Relaxed structures from a DFT study of a Ga dangling bond (backed by three N) near the interface of SiO2 on the polar faces of Al0.25Ga0.75N

They can include metastable forms and reference structures, such as a clean host or a free molecule. Learned potentials proposed many of the starting structures, and made any amorphous part.

A reaction's end (Al20FGa59H6N75O73Si33, net moment 1 μB), relaxed in r2SCAN:
267
Lattice="11.4786 0 0 -0.4415 11.4701 0 0.8757 -0.6175 24.9292" pbc="T T T"
N 2.291 8.834 0.432
N 8.487 7.173 0.49
N 4.615 11.058 0.574
N 9.395 4.15 0.676
N 6.236 4.888 0.737
N 3.289 5.712 0.709
N 0.152 6.44 0.693
N 5.417 7.927 0.674
N 1.027 3.387 0.838
N 10.747 9.559 0.833
N 7.776 10.32 0.833
N 1.87 0.41 0.855
N 10.366 1.128 0.922
N 7.218 1.898 0.86
N 4.127 2.691 0.944
Ga 10.286 7.708 1.226
Ga 4.087 9.294 1.204
Ga 6.783 0.079 1.342
Ga 3.736 0.842 1.302
Ga 11.147 4.693 1.33
Ga 8.025 5.4 1.251
Ga 1.913 7.026 1.256
Ga 7.211 8.511 1.303
Al 1.044 10.06 1.272
Ga 9.006 2.387 1.401
Ga 2.779 3.969 1.417
Al 5.014 6.169 1.366
Al 9.478 10.85 1.429
Al 0.586 1.651 1.452
Ga 5.903 3.164 1.493
N 8.029 5.443 3.237
N 1.966 7.007 3.242
N 10.268 7.716 3.203
N 7.153 8.48 3.25
N 4.101 9.221 3.207
N 1.094 9.979 3.188
N 6.767 0.083 3.292
N 3.719 0.849 3.275
N 0.62 1.64 3.315
N 8.968 2.4 3.344
N 2.801 3.991 3.35
N 11.164 4.683 3.275
N 5.001 6.213 3.266
N 9.438 10.79 3.301
N 5.903 3.201 3.405
Ga 1.943 0.322 3.871
Ga 10.318 1.118 3.924
Ga 4.114 2.648 3.938
Ga 1.025 3.432 3.942
Ga 9.387 4.205 3.921
Al 6.312 4.971 3.914
Al 3.257 5.742 3.896
Ga 0.157 6.475 3.864
Ga 8.509 7.217 3.886
Al 5.416 7.983 3.856
Al 2.376 8.755 3.867
Ga 10.776 9.495 3.855
Ga 7.655 10.269 3.908
Ga 4.566 11.014 3.908
Ga 7.203 1.868 3.961
N 1.931 0.332 5.817
N 6.318 4.967 5.81
N 3.228 5.747 5.795
N 0.177 6.441 5.835
N 8.517 7.239 5.84
N 5.406 8.02 5.767
N 2.398 8.732 5.789
N 10.768 9.503 5.803
N 10.313 1.105 5.859
N 7.185 1.832 5.897
N 4.107 2.643 5.879
N 0.99 3.439 5.874
N 9.438 4.208 5.87
N 7.617 10.304 5.865
N 4.592 11.001 5.876
Ga 8.976 2.391 6.45
Al 1.921 6.975 6.402
Al 4.131 9.245 6.442
Ga 1.052 10.017 6.445
Ga 9.425 10.772 6.44
Al 6.758 0.08 6.475
Ga 3.693 0.833 6.471
Ga 0.611 1.617 6.464
Ga 5.89 3.181 6.481
Ga 2.777 3.957 6.456
Al 11.18 4.692 6.454
Ga 8.072 5.456 6.509
Ga 5 6.241 6.499
Ga 10.3 7.732 6.452
Ga 7.166 8.5 6.486
N 11.182 4.658 8.344
N 1.922 6.947 8.285
N 6.754 0.098 8.372
N 3.664 0.874 8.431
N 0.644 1.568 8.412
N 8.974 2.377 8.372
N 5.859 3.218 8.438
N 2.808 3.912 8.394
N 10.274 7.753 8.401
N 4.168 9.218 8.353
N 1.06 10.072 8.407
N 9.432 10.759 8.379
N 8.027 5.432 8.465
N 5.049 6.237 8.489
N 7.126 8.473 8.45
Al 4.112 2.668 8.938
Ga 2.37 8.721 8.927
Al 1.943 0.344 9.022
Ga 10.304 1.093 8.967
Ga 7.202 1.9 9.017
Ga 1.039 3.379 9.031
Ga 9.409 4.158 9.007
Ga 0.142 6.464 8.951
Ga 7.65 10.272 8.994
Ga 4.555 11.021 9.013
Al 6.305 4.945 9.125
Ga 3.249 5.696 9.053
Ga 8.505 7.233 9.088
Al 5.412 7.997 9.142
Ga 10.771 9.521 9.056
N 4.097 2.693 10.786
N 2.354 8.661 10.836
N 10.299 1.105 10.876
N 9.425 4.097 10.939
N 0.154 6.468 10.863
N 7.683 10.283 10.915
N 1.965 0.357 10.972
N 7.264 1.907 10.963
N 0.987 3.294 11.008
N 3.2 5.719 11.006
N 8.511 7.234 11.03
N 4.528 11.003 11.009
N 6.308 4.923 11.089
N 5.34 8.07 11.132
N 10.812 9.555 11.064
Ga 3.766 0.956 11.431
Ga 11.192 4.674 11.422
Al 1.869 6.952 11.448
Ga 6.782 0.111 11.515
Ga 1.174 10.006 11.533
Ga 9.425 10.814 11.518
Al 0.548 1.513 11.559
Al 9.021 2.349 11.558
Ga 5.833 3.074 11.588
Ga 8.137 5.408 11.634
Ga 2.778 3.89 11.69
Ga 10.311 7.724 11.705
Ga 7.198 8.536 11.684
Al 3.927 9.308 11.656
Ga 4.954 6.209 11.791
O 5.185 2.061 13.069
F 1.661 6.942 13.141
O 2.735 9.675 13.11
O 11.726 0.926 13.177
H 10.433 7.796 13.23
O 6.953 -0.039 13.285
O 9.345 2.141 13.254
O 11.357 5.151 13.31
O 8.69 5.25 13.363
H 0.582 5.847 13.437
O 7.506 8.926 13.456
O 4.995 6.093 13.626
O 9.085 11.038 13.762
Si 10.314 1.067 13.962
Si 7.49 10.422 14.041
Si 9.983 5.243 14.27
Si 5.269 2.368 14.663
Si 3.047 9.359 14.719
O 6.418 3.529 14.835
O 3.548 7.857 14.898
O 4.291 10.351 14.926
Si 4.22 6.399 15.006
O 3.761 2.804 15.087
O 10.171 3.978 15.219
O 3.002 5.313 15.22
O 10.106 6.556 15.218
O 10.681 1.461 15.492
O 5.716 1.167 15.645
O 6.899 10.502 15.558
O 1.187 3.304 15.664
Si 2.729 3.821 15.798
O 1.843 9.58 15.79
Si 5.387 11.043 15.879
Si 11.117 2.949 16.013
O 7.832 5.567 15.964
Si 7.18 4.06 16.16
O 5.157 6.459 16.369
Si 8.974 6.692 16.364
O 8.634 8.279 16.553
O 10.897 9.694 16.669
O 8.215 2.976 16.769
Si 0.959 9.429 17.152
O 6.039 4.211 17.304
O 3.047 3.838 17.363
Si 9.461 9.419 17.384
O 4.942 10.634 17.372
O 10.696 3.064 17.582
Si 5.653 5.721 17.747
O 8.58 10.754 17.668
O 9.531 6.219 17.806
O 1.06 7.969 17.906
Si 9.146 2.955 18.109
O 1.437 10.567 18.228
O 6.979 6.278 18.555
Si 3.149 4.636 18.745
O 4.429 5.637 18.787
Si 5.391 -0.404 18.927
O 8.973 1.588 18.928
O 1.845 5.577 18.923
O 9.868 8.918 18.874
Si 8.483 0.059 19.013
Si 8.492 5.782 18.978
O 4.474 0.926 19.114
O 8.665 4.169 19.085
O 6.906 0.025 19.227
Si 1.4 7.096 19.258
Si 1.685 -0.357 19.759
O 3.352 3.45 19.807
O 4.47 9.768 19.793
O 2.089 1.193 19.977
O 2.638 7.838 19.981
Si 3.569 1.877 20.084
Si 9.964 9.845 20.212
O 11.187 10.888 20.176
O 8.953 6.491 20.345
O 11.618 6.897 20.282
O 8.653 10.769 20.311
Si 3.286 9.129 20.707
O 2.148 10.275 20.802
Si 10.242 7.132 21.093
O 10.099 8.725 21.348
O 4.338 1.915 21.501
O 5.779 -0.252 22.075
O 3.648 8.668 22.229
Si 5.245 1.166 22.588
O 10.153 6.469 22.602
O 6.154 8.635 23.144
O 5.352 4.18 23.223
O 1.56 7.309 23.221
O 11.49 4.257 23.275
O 2.754 4.704 23.328
O 6.449 1.934 23.362
O 10.19 1.908 23.372
O 8.784 4.105 23.366
O 7.409 6.253 23.386
O 1.544 0.877 23.483
O 4.686 6.604 23.524
Si 2.699 8.38 23.535
Ga 6.013 10.373 23.514
O 8.2 -0.565 23.555
O 8.737 8.327 23.557
O 10.335 10.349 23.609
O 4.124 0.658 23.725
Ga 7.022 3.716 23.72
Ga 1.187 5.569 23.669
Si 8.965 6.742 23.681
O 2.002 9.863 23.655
Si 10.209 3.454 23.787
Si 4.205 5.072 23.835
Si 6.155 7.234 23.825
Ga 11.279 0.591 23.872
Si 2.713 -0.056 24.023
Si 8.862 9.855 23.991
H 1.93 2.757 24.742
H 11.567 9.034 24.741
H 8.058 1.253 24.763
H 5.096 2.117 24.86

A reaction's end (Al20FGa59H6N75O73Si33, net moment 1 μB), relaxed in r2SCAN:
267
Lattice="11.4786 0 0 -0.4415 11.4701 0 0.8757 -0.6175 24.9292" pbc="T T T"
N 2.274 8.842 0.443
N 8.47 7.18 0.487
N 4.598 11.064 0.58
N 9.379 4.158 0.68
N 6.217 4.896 0.745
N 3.271 5.719 0.717
N 0.136 6.449 0.7
N 5.398 7.934 0.681
N 1.009 3.395 0.844
N 10.729 9.565 0.838
N 7.758 10.326 0.836
N 1.854 0.416 0.862
N 10.349 1.134 0.926
N 7.199 1.905 0.864
N 4.109 2.698 0.951
Ga 10.268 7.715 1.23
Ga 4.07 9.301 1.214
Ga 6.766 0.085 1.347
Ga 3.719 0.849 1.307
Ga 11.13 4.701 1.335
Ga 8.007 5.409 1.252
Ga 1.897 7.034 1.265
Ga 7.194 8.517 1.306
Al 1.026 10.067 1.279
Ga 8.987 2.393 1.401
Ga 2.762 3.976 1.423
Al 4.996 6.177 1.375
Al 9.459 10.855 1.431
Al 0.569 1.657 1.456
Ga 5.886 3.171 1.499
N 8.009 5.451 3.24
N 10.249 7.723 3.208
N 4.082 9.226 3.217
N 1.076 9.982 3.195
N 6.75 0.087 3.297
N 3.703 0.854 3.281
N 0.603 1.645 3.318
N 8.949 2.405 3.344
N 11.146 4.691 3.281
N 4.982 6.221 3.276
N 1.949 7.014 3.252
N 7.133 8.486 3.256
N 9.418 10.794 3.304
N 5.886 3.207 3.412
N 2.784 3.998 3.357
Ga 1.925 0.325 3.872
Ga 10.299 1.122 3.924
Ga 4.097 2.653 3.944
Ga 1.008 3.437 3.943
Ga 9.365 4.21 3.918
Al 6.294 4.979 3.919
Al 3.239 5.748 3.905
Ga 0.139 6.484 3.869
Ga 8.49 7.225 3.891
Al 5.398 7.99 3.869
Al 2.359 8.761 3.879
Ga 10.756 9.503 3.861
Ga 7.636 10.275 3.917
Ga 4.55 11.019 3.916
Ga 7.186 1.871 3.965
N 1.914 0.33 5.816
N 6.298 4.977 5.816
N 3.209 5.752 5.808
N 0.161 6.453 5.843
N 8.497 7.247 5.846
N 5.386 8.026 5.785
N 2.382 8.735 5.806
N 10.747 9.511 5.81
N 10.293 1.108 5.856
N 7.169 1.832 5.901
N 4.091 2.647 5.886
N 0.971 3.444 5.876
N 9.414 4.212 5.864
N 7.597 10.309 5.876
N 4.575 11.003 5.881
Al 11.154 4.699 6.439
Al 1.905 6.98 6.415
Al 6.736 0.083 6.491
Ga 3.675 0.832 6.472
Ga 0.591 1.614 6.456
Ga 8.96 2.393 6.454
Ga 5.881 3.185 6.479
Ga 2.759 3.958 6.457
Ga 8.055 5.463 6.511
Ga 4.981 6.246 6.51
Ga 10.277 7.742 6.457
Ga 7.149 8.508 6.499
Al 4.113 9.256 6.464
Ga 1.032 10.02 6.455
Ga 9.405 10.78 6.454
N 11.147 4.67 8.32
N 1.913 6.947 8.313
N 6.726 0.101 8.39
N 3.644 0.876 8.42
N 0.628 1.564 8.393
N 8.964 2.376 8.372
N 5.858 3.223 8.429
N 2.789 3.909 8.405
N 10.25 7.761 8.405
N 4.147 9.234 8.383
N 1.04 10.069 8.418
N 9.412 10.766 8.394
N 8.008 5.441 8.464
N 5.023 6.242 8.518
N 7.105 8.481 8.466
Al 4.117 2.653 8.911
Ga 0.107 6.462 8.938
Ga 2.352 8.734 8.943
Al 1.928 0.349 9.037
Ga 10.301 1.1 8.991
Ga 7.198 1.899 9.023
Ga 0.978 3.379 8.984
Ga 9.386 4.16 9.01
Ga 7.63 10.283 9.017
Al 6.297 4.946 9.131
Ga 3.234 5.685 9.051
Ga 8.484 7.237 9.1
Ga 10.747 9.525 9.072
Ga 4.521 11.05 9.063
Al 5.393 8.011 9.16
N 4.13 2.7 10.746
N 0.136 6.469 10.847
N 10.326 1.129 10.894
N 0.932 3.315 10.935
N 9.402 4.097 10.927
N 2.334 8.642 10.874
N 7.669 10.297 10.939
N 1.956 0.341 10.95
N 7.266 1.903 10.969
N 8.479 7.235 11.046
N 6.302 4.929 11.092
N 3.163 5.66 11.101
N 10.788 9.557 11.093
N 4.479 11.049 11.061
N 5.308 8.076 11.151
Ga 2.715 3.78 11.419
Al 1.829 6.927 11.352
Ga 6.754 0.12 11.545
Ga 11.156 4.68 11.48
Ga 1.143 10.027 11.549
Ga 9.424 10.849 11.533
Ga 3.701 1.037 11.594
Al 0.616 1.529 11.644
Al 9.029 2.352 11.565
Ga 5.85 3.078 11.575
Ga 8.139 5.402 11.662
Ga 7.186 8.547 11.701
Al 3.906 9.34 11.67
Ga 4.971 6.208 11.803
Ga 10.287 7.72 11.751
F 2.471 2.313 12.77
O 5.186 2.062 13.053
O 2.669 9.711 13.122
O 11.659 0.81 13.184
O 11.411 5.153 13.238
H 1.211 6.537 13.223
O 6.915 -0.072 13.313
O 9.322 2.121 13.263
H 1.791 7.06 13.265
O 8.714 5.241 13.371
O 7.477 8.9 13.479
O 5.004 6.054 13.631
O 9.038 11.019 13.816
Si 10.274 1.041 13.986
Si 7.464 10.397 14.069
Si 10.099 5.258 14.179
Si 5.292 2.359 14.653
O 3.4 7.784 14.718
Si 3.022 9.346 14.71
O 6.459 3.503 14.788
O 4.33 10.236 14.921
Si 4.181 6.383 14.976
O 3.817 2.828 15.129
O 2.969 5.286 15.148
O 10.119 6.611 15.116
O 10.221 4.047 15.232
O 10.655 1.483 15.496
O 5.695 1.125 15.611
O 6.884 10.472 15.591
O 1.209 3.246 15.671
Si 2.728 3.808 15.794
O 1.875 9.568 15.827
O 7.813 5.629 15.906
Si 5.371 11.01 15.882
Si 11.119 2.969 16.003
Si 7.197 4.111 16.096
Si 8.999 6.721 16.272
O 5.073 6.531 16.353
O 8.666 8.312 16.504
O 8.22 3.035 16.735
O 10.927 9.716 16.668
O 6.02 4.272 17.208
Si 0.972 9.438 17.18
O 3.035 3.904 17.354
Si 9.477 9.44 17.359
O 4.88 10.633 17.368
O 10.698 3.079 17.577
O 8.608 10.786 17.637
Si 5.643 5.766 17.701
O 9.533 6.239 17.728
O 1.068 7.977 17.924
Si 9.142 2.994 18.079
O 1.456 10.575 18.251
O 6.977 6.321 18.491
Si 3.163 4.667 18.75
O 4.448 5.662 18.775
Si 5.382 -0.401 18.922
O 8.935 1.626 18.893
Si 8.493 5.824 18.908
O 9.869 8.943 18.856
Si 8.486 0.085 18.974
O 8.657 4.212 19.049
O 1.861 5.598 18.97
O 4.482 0.937 19.128
O 6.908 0.01 19.176
Si 1.399 7.114 19.285
Si 1.692 -0.334 19.775
O 3.38 3.467 19.793
O 4.473 9.778 19.806
O 2.089 1.22 19.975
O 2.626 7.87 20.01
Si 3.573 1.894 20.087
Si 9.956 9.868 20.196
O 11.196 10.895 20.186
O 8.944 6.53 20.282
O 11.607 6.922 20.293
O 8.659 10.811 20.28
Si 3.287 9.157 20.73
O 2.163 10.318 20.828
Si 10.213 7.155 21.073
O 10.063 8.747 21.335
O 4.324 1.932 21.513
O 5.769 -0.239 22.078
O 3.644 8.691 22.252
Si 5.229 1.175 22.595
O 10.109 6.476 22.574
O 5.335 4.191 23.229
O 1.551 7.315 23.226
O 6.14 8.643 23.152
O 11.466 4.278 23.279
O 2.737 4.706 23.336
O 6.431 1.943 23.375
O 10.178 1.92 23.375
O 8.765 4.114 23.375
O 7.386 6.26 23.39
O 1.528 0.885 23.489
O 4.664 6.614 23.532
Si 2.685 8.389 23.548
Ga 5.996 10.381 23.517
O 8.183 -0.557 23.558
O 8.721 8.335 23.558
O 10.318 10.356 23.613
O 4.109 0.658 23.73
Ga 7.004 3.725 23.727
Ga 1.174 5.578 23.675
Si 8.943 6.75 23.675
O 1.977 9.867 23.668
Si 10.191 3.465 23.791
Si 4.187 5.08 23.843
Si 6.135 7.241 23.832
Ga 11.262 0.599 23.875
Si 2.695 -0.051 24.03
Si 8.844 9.862 23.993
H 1.914 2.766 24.748
H 11.55 9.041 24.746
H 8.035 1.26 24.767
H 5.08 2.124 24.867

A reaction's end (Al20FGa59H6N75O73Si33, net moment 1 μB), relaxed in r2SCAN:
267
Lattice="11.4786 0 0 -0.4415 11.4701 0 0.8757 -0.6175 24.9292" pbc="T T T"
N 8.487 7.176 0.491
N 2.285 8.847 0.451
N 4.618 11.069 0.574
N 9.4 4.16 0.676
N 6.233 4.899 0.737
N 3.288 5.722 0.718
N 0.155 6.45 0.703
N 5.413 7.942 0.684
N 1.031 3.401 0.839
N 10.749 9.572 0.841
N 7.783 10.337 0.837
N 1.878 0.425 0.853
N 10.373 1.137 0.92
N 7.222 1.911 0.853
N 4.13 2.701 0.933
Ga 8.025 5.407 1.25
Ga 10.29 7.72 1.229
Ga 4.088 9.311 1.214
Ga 6.788 0.093 1.341
Ga 3.742 0.856 1.301
Ga 11.152 4.704 1.336
Ga 1.914 7.037 1.269
Ga 7.215 8.526 1.3
Al 1.045 10.08 1.285
Ga 9.011 2.396 1.397
Ga 2.784 3.978 1.42
Al 5.014 6.181 1.372
Al 9.482 10.863 1.435
Al 0.593 1.665 1.451
Ga 5.905 3.175 1.489
N 8.041 5.463 3.235
N 10.283 7.738 3.206
N 7.164 8.501 3.247
N 4.109 9.244 3.213
N 1.107 10.002 3.197
N 6.778 0.103 3.291
N 3.732 0.871 3.272
N 0.634 1.66 3.314
N 8.981 2.417 3.338
N 11.18 4.703 3.279
N 5.01 6.234 3.271
N 1.978 7.029 3.252
N 9.451 10.81 3.305
N 5.914 3.22 3.4
N 2.815 4.01 3.351
Ga 1.959 0.346 3.876
Ga 10.333 1.139 3.924
Ga 4.128 2.668 3.939
Ga 1.042 3.45 3.947
Ga 9.401 4.223 3.912
Al 6.325 4.991 3.91
Al 3.266 5.761 3.903
Ga 0.17 6.497 3.869
Ga 8.522 7.241 3.88
Al 5.43 8.008 3.855
Al 2.388 8.778 3.879
Ga 10.789 9.519 3.861
Ga 7.667 10.291 3.91
Ga 4.578 11.04 3.913
Ga 7.216 1.889 3.958
N 1.959 0.362 5.82
N 6.34 4.996 5.803
N 3.241 5.77 5.806
N 0.202 6.473 5.842
N 8.542 7.276 5.831
N 5.428 8.056 5.764
N 2.418 8.759 5.805
N 10.793 9.537 5.808
N 10.337 1.132 5.856
N 7.206 1.86 5.891
N 4.13 2.67 5.876
N 1.018 3.464 5.88
N 9.463 4.233 5.855
N 7.637 10.333 5.865
N 4.61 11.034 5.877
Ga 8.997 2.418 6.443
Al 11.203 4.72 6.442
Al 1.943 7.004 6.416
Al 4.156 9.282 6.446
Ga 9.446 10.803 6.444
Al 6.777 0.109 6.476
Ga 3.717 0.868 6.49
Ga 0.635 1.639 6.468
Ga 5.911 3.207 6.479
Ga 2.807 3.971 6.471
Ga 8.104 5.49 6.485
Ga 5.02 6.276 6.475
Ga 10.323 7.767 6.451
Ga 7.191 8.531 6.486
Ga 1.076 10.057 6.456
N 11.211 4.696 8.326
N 1.954 6.984 8.321
N 6.777 0.131 8.367
N 3.701 0.922 8.444
N 0.677 1.596 8.409
N 9.003 2.408 8.36
N 5.893 3.26 8.429
N 2.851 3.928 8.422
N 8.077 5.484 8.427
N 10.312 7.799 8.399
N 4.199 9.263 8.358
N 1.097 10.126 8.422
N 9.461 10.793 8.382
N 5.07 6.288 8.457
N 7.159 8.51 8.453
Ga 0.146 6.488 8.942
Ga 2.406 8.787 8.916
Ga 10.336 1.13 8.967
Ga 7.229 1.933 9.01
Al 4.175 2.688 9.001
Ga 1.045 3.408 9.015
Ga 9.437 4.191 8.991
Ga 3.302 5.714 9.017
Ga 7.675 10.316 8.996
Ga 4.58 11.074 9.045
Al 1.992 0.401 9.069
Al 6.352 5.007 9.061
Ga 8.548 7.274 9.086
Al 5.443 8.04 9.132
Ga 10.808 9.567 9.069
N 10.338 1.15 10.872
N 7.287 1.934 10.946
N 4.191 2.73 10.864
N 9.454 4.131 10.901
N 0.192 6.509 10.872
N 2.389 8.71 10.853
N 7.713 10.327 10.918
N 2.022 0.423 11.012
N 1.012 3.333 10.962
N 6.37 5.074 10.954
N 3.236 5.737 11.037
N 8.589 7.292 11.033
N 4.555 11.045 11.013
N 5.365 8.111 11.126
N 10.859 9.607 11.069
Al 1.91 6.98 11.195
Ga 6.802 0.151 11.524
Al 9.039 2.391 11.533
Ga 2.791 3.892 11.511
Ga 11.215 4.692 11.499
Ga 9.46 10.86 11.511
Al 0.585 1.562 11.584
Ga 5.955 3.241 11.612
Ga 8.18 5.455 11.589
Al 3.974 9.367 11.643
Ga 1.208 10.085 11.578
Ga 3.825 1.006 11.659
Ga 10.373 7.777 11.739
Ga 7.242 8.571 11.659
Ga 5.032 6.25 11.761
O 2.671 9.778 13.11
O 11.704 0.952 13.187
O 9.299 2.131 13.23
F 2.61 3.493 13.241
O 6.966 0.003 13.309
O 4.575 1.422 13.325
O 11.264 5.125 13.251
O 8.543 5.182 13.346
H 10.579 7.881 13.255
O 7.49 8.935 13.438
O 5.053 5.993 13.593
O 9.087 11.028 13.742
H 6.406 3.498 13.806
Si 10.278 1.074 13.945
Si 7.496 10.427 14.029
Si 9.944 5.197 14.147
O 3.27 7.652 14.472
Si 3.001 9.233 14.651
Si 4.885 1.954 14.778
O 6.212 3.232 14.773
Si 4.143 6.333 14.882
O 4.405 9.962 14.93
O 9.954 6.529 15.112
O 9.992 3.985 15.211
O 3.024 5.196 15.162
O 10.557 1.455 15.491
O 3.637 2.624 15.493
O 1.021 3.286 15.583
O 6.931 10.44 15.562
O 5.564 0.907 15.781
Si 2.549 3.784 15.793
O 1.907 9.428 15.831
O 7.646 5.529 15.866
Si 5.381 10.781 15.921
Si 10.965 2.966 15.973
Si 7.024 4.033 16.093
O 5.008 6.607 16.273
Si 8.854 6.634 16.265
O 8.583 8.231 16.538
O 10.933 9.541 16.648
O 8.009 2.953 16.745
O 5.769 4.253 17.076
Si 0.982 9.283 17.175
Si 9.472 9.34 17.348
O 2.615 3.99 17.374
O 4.925 10.335 17.396
O 10.532 3.086 17.544
Si 5.492 5.776 17.609
O 8.649 10.721 17.61
O 9.377 6.113 17.707
O 1.087 7.826 17.935
Si 8.994 2.948 18.065
O 1.45 10.431 18.244
O 6.837 6.239 18.443
O 4.284 5.675 18.658
Si 3.052 4.616 18.759
Si 8.486 0.007 18.935
O 8.847 1.568 18.854
Si 8.345 5.752 18.906
O 9.86 8.874 18.856
Si 4.959 10.886 18.92
O 6.918 -0.139 19.142
O 4.494 0.758 19.073
O 8.472 4.136 19.052
O 1.801 5.499 19.263
Si 1.346 7.042 19.365
O 3.504 3.35 19.64
Si 1.715 -0.412 19.747
O 4.507 9.628 19.847
O 2.103 1.157 19.871
Si 3.613 1.783 19.995
O 2.536 7.847 20.092
Si 9.954 9.815 20.187
O 11.234 10.788 20.201
O 8.825 6.479 20.259
O 11.49 6.911 20.284
O 8.692 10.802 20.254
Si 3.282 9.104 20.771
O 2.227 10.329 20.828
Si 10.097 7.113 21.054
O 9.947 8.702 21.335
O 4.341 1.856 21.433
O 5.787 -0.272 22.064
O 3.648 8.664 22.292
O 10.043 6.433 22.548
Si 5.241 1.149 22.556
O 6.157 8.635 23.145
O 5.332 4.172 23.23
O 1.533 7.322 23.248
O 6.439 1.932 23.328
O 11.467 4.29 23.272
O 2.745 4.709 23.336
O 10.202 1.918 23.37
O 8.768 4.092 23.375
O 7.382 6.248 23.402
O 1.544 0.889 23.481
O 4.677 6.605 23.537
Ga 6.016 10.373 23.515
O 8.203 -0.563 23.552
O 8.727 8.325 23.589
Si 2.676 8.387 23.576
O 10.337 10.349 23.599
O 4.122 0.658 23.701
Ga 7.006 3.71 23.717
Ga 1.183 5.577 23.679
Si 8.935 6.737 23.689
O 1.977 9.871 23.671
Si 10.203 3.462 23.788
Si 4.196 5.075 23.847
Si 6.14 7.241 23.837
Ga 11.281 0.592 23.87
Si 2.711 -0.047 24.02
Si 8.865 9.86 23.993
H 1.936 2.772 24.743
H 11.571 9.051 24.749
H 8.064 1.263 24.756
H 5.093 2.125 24.848
